Relaxed surfaces of PbNiF6 (R-3)

Miller indices refer to the conventional cell with roughly a = 5.2 Å, c = 14.0 Å. A slab's termination, or an adsorbate's site, needn't be the most stable one. Unless it was free, the lattice is the bulk crystal's, which may come from another functional.

A (01-12) slab (24 F, 4 Ni and 4 Pb atoms), relaxed in r2SCAN+U:
32
Lattice="5.1151 0 0 0 5.5841 0 0 0 29.5542" pbc="T T F"
F 0.735 0.698 7.204
F 4.085 2.669 8.542
F 3.379 5.36 8.599
Pb 5.113 0.89 9.037
Ni 2.589 3.705 9.255
F 1.666 2.031 9.646
F 0.936 4.68 9.656
F 4.414 1.11 10.989
F 3.367 3.912 11.038
F 1.642 0.319 12.335
F 0.89 3.064 12.345
Ni 0.013 1.346 12.842
Pb 2.567 4.141 12.946
F 4.265 5.235 13.445
F 3.518 2.36 13.455
F 0.759 1.582 14.69
F 1.8 4.358 14.864
F 3.408 0.704 16.109
F 4.156 3.579 16.099
Pb 5.107 1.798 16.608
Ni 2.545 4.593 16.712
F 0.917 0.037 17.219
F 1.668 2.876 17.21
F 4.306 2.026 18.516
F 3.259 4.827 18.566
F 1.621 1.256 19.9
F 0.89 3.905 19.91
Ni 5.083 2.231 20.3
Pb 2.559 5.046 20.517
F 4.293 0.576 20.955
F 3.586 3.266 21.012
F 1.823 5.237 22.352

A (0001) slab (36 F, 6 Ni and 6 Pb atoms), relaxed in r2SCAN+U:
48
Lattice="5.1151 0 0 0 8.8596 0 0 0 28.6379" pbc="T T F"
F 1.076 4.309 8.319
F 1.342 1.652 8.39
F 3.45 8.714 8.52
F 3.365 5.875 8.584
F 0.954 7.684 8.607
F 3.925 2.552 8.749
Pb 0.049 0.54 9.412
Pb 2.7 4.079 9.435
Ni 2.591 7.339 9.663
F 1.7 5.822 10.664
F 4.324 7.465 10.689
F 1.751 0.059 10.768
F 4.231 4.485 10.803
F 1.818 2.826 10.872
F 4.317 1.375 11.086
Ni 0.009 5.954 11.805
Ni 2.58 1.433 12.057
F 3.523 5.967 13.035
F 0.913 7.261 13.007
F 0.752 4.535 13.07
F 0.96 1.564 13.179
F 3.399 2.867 13.179
F 3.31 8.842 13.161
Pb 0.021 3.038 14.312
Pb 2.542 7.285 14.313
F 4.28 7.457 15.446
F 1.604 8.759 15.445
F 4.369 1.482 15.464
F 1.651 3.062 15.617
F 4.155 4.357 15.59
F 1.811 5.789 15.555
Ni 5.098 0.031 16.567
Ni 2.555 4.369 16.819
F 3.362 0.089 17.539
F 3.448 5.839 17.821
F 0.745 7.498 17.753
F 0.813 1.405 17.856
F 3.355 2.859 17.936
F 0.864 4.501 17.96
Ni 5.087 2.985 18.961
Pb 2.514 0.924 19.213
Pb 4.978 6.244 19.189
F 3.753 7.772 19.875
F 1.61 2.639 20.018
F 4.313 4.449 20.04
F 4.229 1.609 20.105
F 1.221 8.671 20.235
F 1.487 6.015 20.305

A (01-15) slab (60 F, 10 Ni and 10 Pb atoms), relaxed in r2SCAN+U:
80
Lattice="9.1384 0 0 2.8631 9.8214 0 0 0 26.3849" pbc="T T F"
F 7.23 1.185 6.504
F 6.936 4.263 7.457
F 8.018 6.915 7.673
F 11.31 8.424 7.917
F 9.871 3.488 7.966
F 8.029 9.649 8.015
Pb 7.202 0.287 8.264
Pb 8.483 5.011 8.439
F 10.314 5.927 8.73
F 9.051 1.035 8.797
F 4.183 3.381 8.883
Ni 7.687 8.131 9.212
F 5.716 8.221 9.156
Ni 2.149 7.341 9.648
Ni 0.79 2.479 9.735
F 9.599 8.454 9.695
F 3.703 6.126 9.826
F 2.319 1.146 9.897
F 6.536 1.34 9.972
F 8.309 3.616 9.975
F 7.776 6.35 10.161
F 3.171 8.756 10.627
F 1.855 3.841 10.665
Pb 3.937 4.191 10.678
Pb 5.175 9.179 10.939
F 7.352 9.375 10.873
F 5.949 4.629 11.055
F 10.7 6.673 11.429
F 9.392 1.703 11.507
F 4.296 2.299 11.583
Ni 5.73 0.968 11.768
F 5.593 7.343 11.823
Ni 7.036 5.944 12.027
F 10.016 9.459 12.167
F 8.539 4.657 12.343
F 3.614 4.976 12.58
F 2.155 0.16 12.832
F 6.822 2.314 12.776
F 8.203 7.336 12.823
Pb 8.81 2.782 13.188
Pb 10.231 7.652 13.199
F 4.885 0.453 13.556
F 1.7 3.098 13.565
F 3.081 8.121 13.612
F 6.289 5.458 13.808
F 10.502 5.777 14.045
F 9.026 0.976 14.221
Ni 2.867 4.491 14.361
F 4.31 3.092 14.565
Ni 4.173 9.466 14.62
F 5.608 8.135 14.805
F 9.65 8.732 14.881
F 8.342 3.761 14.959
F 3.954 5.805 15.332
Pb 4.728 1.255 15.449
F 2.551 1.059 15.515
Pb 5.966 6.243 15.71
F 8.048 6.593 15.723
F 6.732 1.678 15.76
F 2.127 4.084 16.227
F 10.732 6.818 16.413
F 3.367 9.095 16.416
F 7.584 9.289 16.491
F 6.2 4.309 16.562
F 9.442 1.98 16.693
Ni 7.754 3.093 16.74
Ni 9.114 7.955 16.653
F 4.188 2.213 17.232
Ni 2.216 2.303 17.176
F 5.719 7.053 17.505
F 9.99 9.399 17.591
F 8.727 4.507 17.658
Pb 10.558 5.424 17.95
Pb 8.977 0.326 18.124
F 1.875 0.785 18.372
F 9.17 6.947 18.422
F 7.731 2.01 18.47
F 1.885 3.519 18.715
F 2.965 6.172 18.933
F 11.812 9.249 19.884
